Relaxed structures from a DFT study of interstitial Na at the I1 stacking fault on (0001) in AlN (P63mc)

They can include metastable forms and reference structures, such as a clean host or a free molecule. Learned potentials proposed many of the starting structures, and made any amorphous part.

A guest at one site (Al132N132Na, charge +1), relaxed in r2SCAN:
265
Lattice="9.3213 -5.3817 0 0 10.7633 0 -1.5536 0.8969 27.4203" pbc="T T T"
N 4.663 -2.692 1.882
N 7.774 -2.695 1.884
N 0.008 -0.001 1.887
N 3.11 -0.002 1.888
N 6.216 -0.001 1.882
N 1.559 2.685 1.887
N 4.664 2.686 1.886
N 7.775 2.689 1.88
N 0.005 5.376 1.881
N 3.112 5.376 1.88
N 6.222 5.38 1.881
N 1.559 8.072 1.886
Al 7.774 0.894 2.45
Al 6.221 3.585 2.45
Al 1.559 6.274 2.45
Al 4.666 6.275 2.45
Al 7.775 -4.489 2.459
Al 3.113 -1.795 2.462
Al 6.22 -1.797 2.451
Al 1.559 0.894 2.468
Al 4.664 0.892 2.462
Al 0.007 3.584 2.459
Al 3.111 3.584 2.46
Al 0.005 8.968 2.46
N 7.779 0.892 4.35
N 6.225 3.583 4.349
N 1.563 6.272 4.349
N 4.671 6.272 4.35
N 7.781 -4.493 4.367
N 3.118 -1.795 4.372
N 6.226 -1.8 4.351
N 1.564 0.891 4.382
N 4.667 0.888 4.372
N 0.014 3.581 4.367
N 3.113 3.581 4.367
N 0.008 8.968 4.367
Al 4.678 -2.701 4.924
Al 7.776 -2.695 4.926
Al 0.009 -0.006 4.946
Al 6.232 -0.01 4.924
Al 1.564 2.686 4.946
Al 4.675 2.69 4.923
Al 7.773 2.682 4.925
Al 0.011 5.381 4.925
Al 3.117 5.382 4.925
Al 6.221 5.373 4.925
Al 1.562 8.06 4.923
Al 3.117 -0.005 4.95
N 7.778 -2.696 6.828
N 6.241 -0.014 6.824
N 4.684 2.693 6.823
N 7.775 2.678 6.826
N 0.015 5.38 6.827
N 3.122 5.382 6.826
N 6.224 5.37 6.827
N 1.564 8.051 6.823
N 4.686 8.056 6.824
N 0.015 -0.008 6.875
N 3.118 -0.006 6.886
N 1.568 2.682 6.875
Al 6.228 -1.802 7.41
Al 1.561 0.893 7.427
Al 4.709 0.905 7.379
Al 7.787 0.889 7.413
Al -0.006 3.595 7.396
Al 3.143 3.597 7.39
Al 6.236 3.584 7.416
Al 1.568 6.261 7.416
Al 4.677 6.266 7.413
Al 7.758 6.28 7.396
Al 0.01 8.934 7.39
Al 3.124 8.924 7.379
N 6.23 -1.803 9.317
N 4.735 0.91 9.272
N 7.793 0.888 9.319
N -0.014 3.605 9.296
N 3.16 3.608 9.289
N 6.246 3.585 9.323
N 1.572 6.252 9.323
N 4.681 6.261 9.319
N 7.746 6.282 9.296
N 0.009 8.913 9.289
N 3.133 8.899 9.272
N 1.561 0.892 9.435
Al 3.259 -0.088 9.732
Al 1.576 2.841 9.805
Al -0.119 10.669 9.805
Al 7.777 -2.696 9.918
Al 6.261 -0.014 9.902
Al 4.695 2.695 9.898
Al 7.776 2.663 9.925
Al 0.011 5.386 9.927
Al 3.136 5.388 9.925
Al 6.216 5.37 9.927
Al 1.568 8.041 9.898
Al 4.697 8.039 9.902
Al 1.558 0.894 11.373
N 3.199 -0.053 11.605
N 1.587 2.692 11.74
N 0.017 10.734 11.74
N 7.796 -2.707 11.817
N 6.259 -0.017 11.804
N 4.687 2.691 11.8
N 7.795 2.683 11.829
N 0.023 5.355 11.827
N 3.128 5.362 11.829
N 6.249 5.375 11.827
N 4.698 8.042 11.804
N 1.567 8.05 11.8
Al 3.14 8.896 12.35
Al 7.805 -4.488 12.441
Al 6.24 -1.809 12.427
Al 4.74 0.905 12.35
Al 7.8 0.885 12.432
Al 0.021 3.557 12.441
Al 3.132 3.567 12.438
Al 6.24 3.587 12.434
Al 1.567 6.257 12.434
Al 4.687 6.257 12.432
Al 0.03 8.958 12.438
Na 2.457 0.374 13.444
N 7.774 -4.48 14.345
N 6.199 -1.785 14.334
N 3.054 -1.739 14.305
N 4.586 0.915 14.305
N 7.747 0.897 14.333
N -0.002 3.58 14.345
N 6.2 3.594 14.34
N 1.541 6.288 14.34
N 4.65 6.297 14.333
N 3.094 3.593 14.353
N -0.011 8.978 14.353
Al 6.207 -3.582 14.963
Al 4.645 -0.888 14.971
Al 7.759 -0.894 14.963
Al 6.187 1.795 14.951
Al 1.538 4.494 14.979
Al 4.651 4.508 14.967
Al 7.752 4.493 14.979
Al -0.025 7.172 14.967
Al 3.092 7.198 14.951
N 1.53 0.91 15.118
Al -0.047 1.821 15.089
Al 3.127 1.9 15.194
Al 1.471 9.796 15.194
N 6.201 1.8 16.846
N 3.095 7.184 16.846
N 4.637 -0.883 16.862
N 7.742 -0.875 16.853
N 1.539 4.495 16.873
N 4.65 4.51 16.858
N 7.751 4.493 16.873
N -0.027 7.172 16.859
N 6.182 7.188 16.853
N -0.121 1.864 16.976
N 3.181 1.869 17.027
N 1.526 9.764 17.027
Al 1.52 0.917 17.308
Al 6.201 -1.786 17.465
Al 4.679 0.901 17.524
Al 7.746 0.904 17.466
Al -0.034 3.627 17.51
Al 3.105 3.647 17.536
Al 6.191 3.594 17.467
Al 1.537 6.295 17.467
Al 4.644 6.294 17.466
Al 7.717 6.289 17.51
Al -0.052 8.942 17.536
Al 3.112 8.951 17.525
N 1.535 0.907 19.31
N 3.115 -1.797 19.399
N 6.205 -1.789 19.359
N 4.667 0.892 19.399
N 7.751 0.906 19.361
N -0.015 3.621 19.392
N 3.093 3.625 19.407
N 6.191 3.591 19.362
N 1.54 6.297 19.362
N 4.645 6.289 19.361
N 7.732 6.275 19.392
N -0.04 8.963 19.407
Al 1.538 -0.874 19.927
Al -0.005 1.797 19.927
Al 3.08 1.796 19.927
Al 4.659 -0.896 19.985
Al 7.749 -0.885 19.972
Al 6.206 1.803 19.978
Al 1.536 4.508 19.983
Al 4.653 4.5 19.978
Al 7.739 4.488 19.983
Al -0.017 7.175 19.978
Al 3.095 7.178 19.978
Al 6.195 7.186 19.972
N 1.544 -0.89 21.839
N -0.01 1.8 21.838
N 3.096 1.799 21.839
N 6.199 -3.578 21.863
N 4.655 -0.894 21.871
N 7.752 -0.889 21.863
N 6.209 1.803 21.867
N 1.542 4.496 21.87
N 4.657 4.494 21.867
N 7.752 4.489 21.87
N -0.01 7.174 21.867
N 3.096 7.176 21.867
Al 7.761 -4.475 22.439
Al 3.093 -1.786 22.44
Al 1.543 0.903 22.428
Al 4.647 0.906 22.44
Al -0.011 3.589 22.439
Al 3.098 3.589 22.438
Al -0.006 8.977 22.438
Al 6.205 -1.788 22.458
Al 7.758 0.901 22.457
Al 6.205 3.594 22.46
Al 1.544 6.283 22.46
Al 4.652 6.285 22.457
N 7.764 -4.48 24.338
N 3.1 -1.79 24.339
N 1.548 0.9 24.332
N 4.654 0.901 24.339
N -0.006 3.589 24.338
N 3.102 3.589 24.338
N -0.004 8.973 24.338
N 6.21 -1.791 24.35
N 7.763 0.899 24.35
N 6.209 3.591 24.352
N 1.548 6.282 24.352
N 4.656 6.282 24.35
Al 6.213 -3.586 24.928
Al 1.548 -0.892 24.921
Al 4.654 -0.893 24.923
Al 7.766 -0.896 24.928
Al -0.003 1.796 24.921
Al 3.1 1.796 24.921
Al 6.207 1.795 24.928
Al 1.549 4.484 24.922
Al 4.653 4.486 24.928
Al 7.766 4.489 24.922
Al -0.005 7.181 24.928
Al 3.103 7.181 24.928
N 6.217 -3.589 26.826
N 1.553 -0.895 26.822
N 4.66 -0.897 26.824
N 7.77 -0.899 26.826
N 0.001 1.793 26.822
N 3.105 1.793 26.822
N 6.213 1.793 26.826
N 1.553 4.483 26.823
N 4.659 4.484 26.827
N 7.769 4.487 26.823
N 0 7.178 26.827
N 3.107 7.177 26.826
Al 3.106 -1.792 27.401
Al 6.215 -1.795 27.402
Al -1.551 0.897 27.404
Al 1.553 0.897 27.404
Al 4.659 0.897 27.401
Al 0.001 3.585 27.404
Al 3.106 3.586 27.403
Al 6.216 3.588 27.399
Al -1.553 6.277 27.4
Al 1.554 6.277 27.399
Al 4.662 6.279 27.4
Al 0.001 8.972 27.403

A guest at one site (Al132N132Na, charge +1), relaxed in r2SCAN:
265
Lattice="9.3213 -5.3817 0 0 10.7633 0 -1.5536 0.8969 27.4203" pbc="T T T"
N 4.661 -2.691 1.886
N 7.769 -2.692 1.886
N 0 0.001 1.885
N 3.106 0.001 1.885
N 6.215 0 1.886
N 1.553 2.69 1.885
N 4.661 2.691 1.885
N 7.768 2.691 1.886
N 0 5.38 1.885
N 3.107 5.381 1.886
N 6.216 5.382 1.885
N 1.554 8.073 1.885
Al 7.769 -4.485 2.471
Al 3.108 -1.793 2.468
Al 6.216 -1.795 2.468
Al 1.553 0.897 2.471
Al 4.66 0.896 2.468
Al 7.769 0.897 2.468
Al 0 3.587 2.471
Al 3.106 3.587 2.468
Al 6.214 3.588 2.468
Al 1.553 6.278 2.468
Al 4.662 6.278 2.468
Al 0 8.971 2.468
N 7.769 -4.484 4.374
N 3.108 -1.793 4.368
N 6.218 -1.796 4.369
N 1.553 0.897 4.374
N 4.661 0.896 4.368
N 7.769 0.897 4.368
N 0 3.587 4.374
N 3.105 3.586 4.369
N 6.214 3.589 4.368
N 1.553 6.279 4.368
N 4.662 6.277 4.368
N 0 8.973 4.369
Al 4.662 -2.691 4.945
Al 6.216 -0.001 4.945
Al 4.66 2.691 4.945
Al 7.769 2.692 4.945
Al 3.107 5.38 4.945
Al 1.553 8.074 4.945
Al 7.769 -2.691 4.956
Al 0 0.001 4.956
Al 3.108 0 4.951
Al 1.553 2.69 4.956
Al 0 5.382 4.951
Al 6.215 5.382 4.951
N 4.664 -2.691 6.845
N 6.216 -0.002 6.845
N 4.659 2.69 6.845
N 7.769 2.693 6.845
N 3.106 5.38 6.845
N 1.553 8.075 6.845
N 7.77 -2.692 6.864
N 0 0.002 6.864
N 3.108 -0.001 6.857
N 1.552 2.69 6.864
N 0 5.383 6.857
N 6.214 5.381 6.857
Al 6.212 -1.792 7.429
Al 1.557 0.895 7.438
Al 4.668 0.898 7.421
Al 7.764 0.902 7.421
Al 0 3.591 7.438
Al 3.11 3.589 7.429
Al 6.213 3.581 7.421
Al 1.558 6.284 7.421
Al 4.655 6.28 7.421
Al 7.765 6.277 7.438
Al 0 8.967 7.429
Al 3.11 8.963 7.421
N 6.212 -1.793 9.334
N 4.676 0.897 9.322
N 7.761 0.91 9.322
N 3.11 3.589 9.334
N 6.207 3.575 9.322
N 1.561 6.291 9.322
N 4.646 6.278 9.322
N 0 8.967 9.334
N 3.115 8.957 9.322
N 1.567 0.89 9.357
N 0 3.602 9.357
N 7.756 6.271 9.357
Al 7.761 -2.686 9.911
Al 3.144 -0.021 9.874
Al 6.224 0.001 9.915
Al 1.562 2.695 9.911
Al 4.657 2.683 9.915
Al 7.763 2.698 9.915
Al 0 5.424 9.874
Al 3.098 5.382 9.915
Al 6.178 5.361 9.874
Al 1.559 8.08 9.915
Al 4.665 8.064 9.915
Al 0 10.754 9.911
N 7.772 -2.693 11.82
N 3.216 -0.062 11.782
N 0 0.004 11.82
N 6.246 -0.004 11.824
N 1.55 2.689 11.82
N 4.642 2.666 11.824
N 7.756 2.72 11.824
N 6.107 5.319 11.782
N 3.077 5.378 11.824
N 0 5.507 11.782
N 4.68 8.047 11.824
N 1.566 8.101 11.824
Al 1.734 0.793 12.31
Al 0 3.795 12.311
Al 7.589 6.175 12.311
Al 6.218 -1.796 12.426
Al 4.708 0.886 12.426
Al 7.755 0.943 12.426
Al 3.104 3.586 12.426
Al 6.182 3.553 12.426
Al 1.568 6.325 12.426
Al 4.614 6.267 12.426
Al 3.141 8.935 12.426
Al 0 8.973 12.426
Na 0.001 1.794 13.084
N 7.767 -4.485 14.338
N 3.113 -1.795 14.333
N 6.217 -1.795 14.337
N 1.555 0.896 14.338
N 4.665 0.893 14.333
N 7.77 0.902 14.333
N 0 3.589 14.338
N 3.105 3.586 14.337
N 6.209 3.586 14.333
N 1.553 6.284 14.333
N 4.657 6.275 14.333
N 0 8.972 14.337
Al 4.665 -0.899 14.953
Al 7.767 -0.891 14.953
Al 3.113 1.792 14.953
Al 6.215 1.794 14.954
Al 1.555 4.491 14.953
Al 4.657 4.482 14.953
Al 7.763 4.48 14.953
Al 0 7.18 14.953
Al 3.108 7.175 14.954
Al 6.209 7.173 14.953
Al 1.559 9.862 14.953
Al 0 1.794 15.197
N 4.662 -0.898 16.847
N 6.215 1.794 16.845
N 4.66 4.484 16.847
N 0 7.177 16.847
N 3.107 7.175 16.845
N 6.217 -3.59 16.85
N 1.554 -0.894 16.85
N 7.771 -0.899 16.85
N 3.105 1.792 16.85
N 1.551 4.483 16.85
N 7.768 4.488 16.851
N 0 1.794 16.988
Al 3.11 -1.796 17.451
Al 6.214 -1.794 17.454
Al 1.584 0.88 17.501
Al 4.664 0.896 17.451
Al 7.768 0.9 17.451
Al 0 3.622 17.501
Al 3.108 3.588 17.454
Al 6.212 3.586 17.451
Al 1.554 6.281 17.451
Al 4.658 6.277 17.451
Al 7.739 6.261 17.501
Al 0 8.969 17.454
N 3.108 -1.795 19.343
N 6.215 -1.794 19.347
N 4.662 0.897 19.343
N 7.768 0.897 19.343
N 3.107 3.587 19.347
N 6.214 3.587 19.343
N 1.554 6.279 19.343
N 4.66 6.279 19.343
N 0 8.97 19.347
N 1.563 0.892 19.375
N 0 3.598 19.375
N 7.76 6.273 19.375
Al 4.66 -0.897 19.946
Al 6.215 1.794 19.946
Al 4.662 4.485 19.946
Al 0 7.175 19.946
Al 3.107 7.175 19.946
Al 7.762 -0.892 19.958
Al 0 1.794 19.956
Al 3.115 1.796 19.958
Al 1.56 4.49 19.958
Al 7.766 4.477 19.958
Al 6.207 7.178 19.958
Al 1.556 9.859 19.958
N 6.212 -3.586 21.846
N 4.66 -0.897 21.839
N 7.765 -0.895 21.846
N 0 1.794 21.845
N 3.11 1.795 21.846
N 6.215 1.794 21.838
N 1.557 4.486 21.846
N 4.662 4.485 21.839
N 7.768 4.481 21.846
N 0 7.174 21.839
N 3.107 7.175 21.838
N 1.554 9.863 21.846
Al 3.109 -1.795 22.439
Al 6.212 -1.793 22.441
Al 1.555 0.896 22.438
Al 4.663 0.896 22.439
Al 7.768 0.899 22.439
Al 0 3.589 22.438
Al 3.11 3.589 22.441
Al 6.213 3.586 22.439
Al 1.554 6.28 22.439
Al 4.659 6.278 22.439
Al 7.767 6.278 22.438
Al 0 8.967 22.441
N 7.768 -4.485 24.331
N 3.108 -1.795 24.332
N 6.214 -1.794 24.333
N 1.554 0.896 24.332
N 4.662 0.896 24.332
N 7.768 0.898 24.332
N 0 3.588 24.331
N 3.108 3.588 24.333
N 6.214 3.587 24.332
N 1.554 6.28 24.332
N 4.66 6.278 24.332
N 0 8.969 24.333
Al 6.214 -3.588 24.924
Al 1.554 -0.897 24.924
Al 4.661 -0.897 24.926
Al 7.768 -0.897 24.924
Al 0 1.794 24.923
Al 3.108 1.793 24.924
Al 6.215 1.794 24.925
Al 1.554 4.485 24.924
Al 4.661 4.485 24.926
Al 7.768 4.485 24.924
Al 0 7.175 24.926
Al 3.107 7.175 24.925
N 6.215 -3.588 26.819
N 1.554 -0.897 26.82
N 4.661 -0.897 26.821
N 7.768 -0.897 26.819
N 0 1.794 26.818
N 3.108 1.794 26.82
N 6.215 1.794 26.82
N 1.554 4.485 26.82
N 4.661 4.485 26.821
N 7.768 4.485 26.82
N 0 7.175 26.821
N 3.108 7.175 26.82
Al 3.107 -1.794 27.408
Al 6.215 -1.794 27.408
Al -1.553 0.897 27.407
Al 1.553 0.897 27.407
Al 4.661 0.897 27.408
Al 0 3.587 27.407
Al 3.107 3.588 27.407
Al 6.215 3.588 27.408
Al -1.553 6.278 27.408
Al 1.554 6.278 27.408
Al 4.662 6.279 27.408
Al 0 8.97 27.407

A guest at one site (Al132N132Na, charge +1), relaxed in r2SCAN:
265
Lattice="9.3213 -5.3817 0 0 10.7633 0 -1.5536 0.8969 27.4203" pbc="T T T"
Na 3.107 1.794 0.833
N 7.763 -2.691 1.866
N 3.107 -0.034 1.86
N 6.231 -0.01 1.871
N 1.523 2.708 1.86
N 4.69 2.708 1.86
N 7.771 2.691 1.866
N -0.003 5.385 1.866
N 3.107 5.402 1.871
N 6.216 5.385 1.866
N 1.552 8.069 1.866
N 4.662 8.069 1.866
N -0.018 10.753 1.871
Al 6.215 -1.802 2.475
Al 1.494 0.863 2.525
Al 4.719 0.863 2.525
Al 7.774 0.9 2.475
Al -0.018 3.598 2.482
Al 6.231 3.598 2.482
Al 3.107 3.656 2.525
Al 1.547 6.283 2.475
Al 4.666 6.283 2.475
Al 7.76 6.282 2.475
Al 3.107 8.949 2.482
Al -0.001 8.962 2.475
N 7.767 -4.484 4.368
N 6.213 -1.794 4.368
N 1.549 0.894 4.388
N 4.664 0.894 4.388
N 7.767 0.898 4.368
N -0.003 3.589 4.372
N 3.107 3.593 4.388
N 6.216 3.589 4.372
N 1.552 6.278 4.368
N 4.661 6.278 4.368
N 0 8.969 4.368
N 3.107 8.966 4.372
Al 4.662 -2.692 4.976
Al 7.765 -2.692 4.976
Al 3.107 -0.008 4.984
Al 6.224 -0.006 4.985
Al 1.547 2.694 4.984
Al 4.667 2.694 4.984
Al 7.769 2.69 4.976
Al -0.001 5.384 4.976
Al 3.107 5.394 4.985
Al 6.214 5.384 4.976
Al 1.551 8.071 4.976
Al -0.011 10.757 4.985
N 4.661 -2.691 6.866
N 7.767 -2.691 6.866
N 3.107 -0.001 6.869
N 6.216 -0.001 6.87
N 1.552 2.691 6.869
N 4.661 2.691 6.869
N 7.768 2.69 6.865
N 0 5.382 6.866
N 3.107 5.384 6.87
N 6.213 5.382 6.865
N 1.553 8.072 6.866
N -0.003 10.762 6.87
Al 7.766 -4.484 7.47
Al 6.214 -1.796 7.47
Al 1.552 0.896 7.47
Al 4.661 0.896 7.47
Al 7.769 0.897 7.47
Al -0.002 3.589 7.469
Al 3.107 3.589 7.47
Al 6.215 3.589 7.469
Al 1.552 6.28 7.47
Al 4.661 6.28 7.47
Al -0.001 8.968 7.47
Al 3.107 8.968 7.469
N 7.767 -4.485 9.36
N 3.107 -1.795 9.359
N 6.214 -1.794 9.36
N 1.553 0.897 9.359
N 4.66 0.897 9.359
N 7.768 0.897 9.36
N -0.001 3.588 9.359
N 3.107 3.588 9.359
N 6.214 3.588 9.359
N 1.553 6.279 9.36
N 4.661 6.279 9.36
N 0 8.969 9.36
Al 4.66 -2.691 9.958
Al 7.767 -2.691 9.958
Al -0.001 0 9.957
Al 3.107 0 9.957
Al 6.214 0 9.957
Al 1.553 2.691 9.957
Al 4.66 2.691 9.957
Al 7.767 2.691 9.958
Al -0.001 5.382 9.958
Al 3.107 5.382 9.957
Al 6.214 5.382 9.958
Al 1.553 8.072 9.958
N -0.001 0 11.85
N 3.107 0 11.85
N 1.553 2.691 11.85
N 4.66 2.691 11.85
N 3.107 5.382 11.85
N 4.66 -2.691 11.85
N 7.767 -2.691 11.85
N 6.214 0 11.85
N 7.767 2.691 11.851
N -0.001 5.382 11.85
N 6.214 5.382 11.85
N 1.553 8.072 11.85
Al 7.767 -4.485 12.444
Al 3.107 -1.794 12.444
Al 6.214 -1.794 12.444
Al 1.553 0.897 12.443
Al 4.66 0.897 12.444
Al 7.767 0.897 12.444
Al 0 3.588 12.444
Al 3.107 3.588 12.443
Al 6.214 3.588 12.444
Al 1.553 6.278 12.444
Al 4.66 6.278 12.444
Al -0.001 8.969 12.444
N 7.767 -4.485 14.352
N 3.106 -1.794 14.352
N 6.214 -1.794 14.352
N 1.553 0.897 14.351
N 4.66 0.897 14.352
N 7.767 0.897 14.352
N 0 3.588 14.352
N 3.106 3.588 14.351
N 6.214 3.588 14.352
N 1.553 6.278 14.352
N 4.66 6.278 14.352
N 0 8.969 14.352
Al 6.214 -3.588 14.953
Al 1.553 -0.896 14.953
Al 4.66 -0.897 14.953
Al 7.768 -0.897 14.953
Al 0 1.794 14.953
Al 3.106 1.794 14.953
Al 6.214 1.794 14.953
Al 1.553 4.484 14.953
Al 4.66 4.484 14.953
Al 7.767 4.485 14.953
Al 0 7.175 14.953
Al 3.106 7.175 14.953
N 6.214 -3.588 16.851
N 1.553 -0.896 16.851
N 4.66 -0.897 16.851
N 7.768 -0.898 16.851
N 0 1.794 16.851
N 3.106 1.794 16.851
N 6.213 1.794 16.851
N 1.553 4.484 16.851
N 4.659 4.484 16.851
N 7.767 4.485 16.851
N 0 7.175 16.851
N 3.106 7.175 16.851
Al 7.769 -4.484 17.434
Al 3.106 -1.794 17.434
Al 6.214 -1.794 17.434
Al 1.553 0.897 17.437
Al 4.659 0.898 17.434
Al 7.767 0.896 17.434
Al 0 3.587 17.437
Al 3.106 3.587 17.437
Al 6.213 3.588 17.434
Al 1.553 6.277 17.434
Al 4.66 6.278 17.434
Al 0 8.969 17.434
N 7.77 -4.483 19.335
N 6.214 -1.793 19.335
N 1.553 0.898 19.34
N 4.657 0.899 19.335
N 7.767 0.896 19.335
N 0 3.587 19.34
N 3.106 3.587 19.34
N 6.213 3.589 19.335
N 1.553 6.275 19.335
N 4.661 6.278 19.335
N 0.001 8.969 19.335
N 3.105 8.969 19.335
Al 6.215 -3.588 19.912
Al 1.553 -0.897 19.918
Al 4.659 -0.896 19.912
Al 7.768 -0.897 19.918
Al 0 1.794 19.922
Al 3.106 1.794 19.922
Al 6.212 1.794 19.912
Al 1.553 4.484 19.922
Al 4.66 4.484 19.918
Al 7.768 4.486 19.912
Al 0 7.174 19.912
Al 3.106 7.174 19.912
N 6.217 -3.588 21.813
N 1.553 -0.897 21.824
N 4.658 -0.895 21.813
N 7.767 -0.897 21.824
N 0.002 1.795 21.831
N 3.104 1.795 21.831
N 6.211 1.794 21.813
N 1.553 4.482 21.831
N 4.66 4.485 21.824
N 7.769 4.487 21.813
N 0.001 7.173 21.813
N 3.105 7.173 21.813
Al 6.208 -1.795 22.389
Al 1.553 0.894 22.406
Al 4.661 0.896 22.399
Al 7.765 0.903 22.389
Al -0.003 3.589 22.406
Al 3.109 3.589 22.407
Al 6.22 3.587 22.389
Al 1.553 6.28 22.399
Al 4.662 6.284 22.389
Al 7.766 6.278 22.399
Al -0.005 8.965 22.389
Al 3.111 8.965 22.389
N 7.768 -4.484 24.306
N 6.2 -1.794 24.291
N 1.553 0.885 24.325
N 4.66 0.897 24.306
N 7.76 0.909 24.291
N -0.011 3.594 24.325
N 3.117 3.594 24.326
N 6.228 3.588 24.291
N 1.553 6.278 24.306
N 4.668 6.29 24.291
N -0.007 8.957 24.291
N 3.113 8.957 24.291
Al 7.734 -0.878 24.844
Al 4.694 4.504 24.844
Al 1.553 9.827 24.844
Al 6.217 -3.58 24.883
Al 4.652 -0.898 24.883
Al -0.005 1.791 24.886
Al 3.111 1.791 24.886
Al 6.21 1.802 24.883
Al 1.553 4.49 24.886
Al 7.776 4.484 24.883
Al -0.005 7.168 24.883
Al 3.112 7.168 24.883
N 7.673 -0.842 26.748
N 4.755 4.539 26.748
N 1.553 9.757 26.748
N 6.231 -3.566 26.791
N 4.632 -0.893 26.791
N 0.014 1.802 26.802
N 3.092 1.802 26.802
N 6.196 1.816 26.791
N 1.553 4.468 26.802
N 7.795 4.489 26.791
N -0.011 7.149 26.791
N 3.117 7.149 26.791
Al 1.553 0.715 27.278
Al -0.158 3.678 27.278
Al 3.264 3.678 27.278
Al 6.174 -1.783 27.389
Al -1.55 0.899 27.39
Al 4.656 0.899 27.39
Al 7.738 0.925 27.389
Al 6.253 3.599 27.389
Al 1.553 6.273 27.39
Al 4.689 6.307 27.389
Al -0.011 8.93 27.389
Al 3.117 8.93 27.389
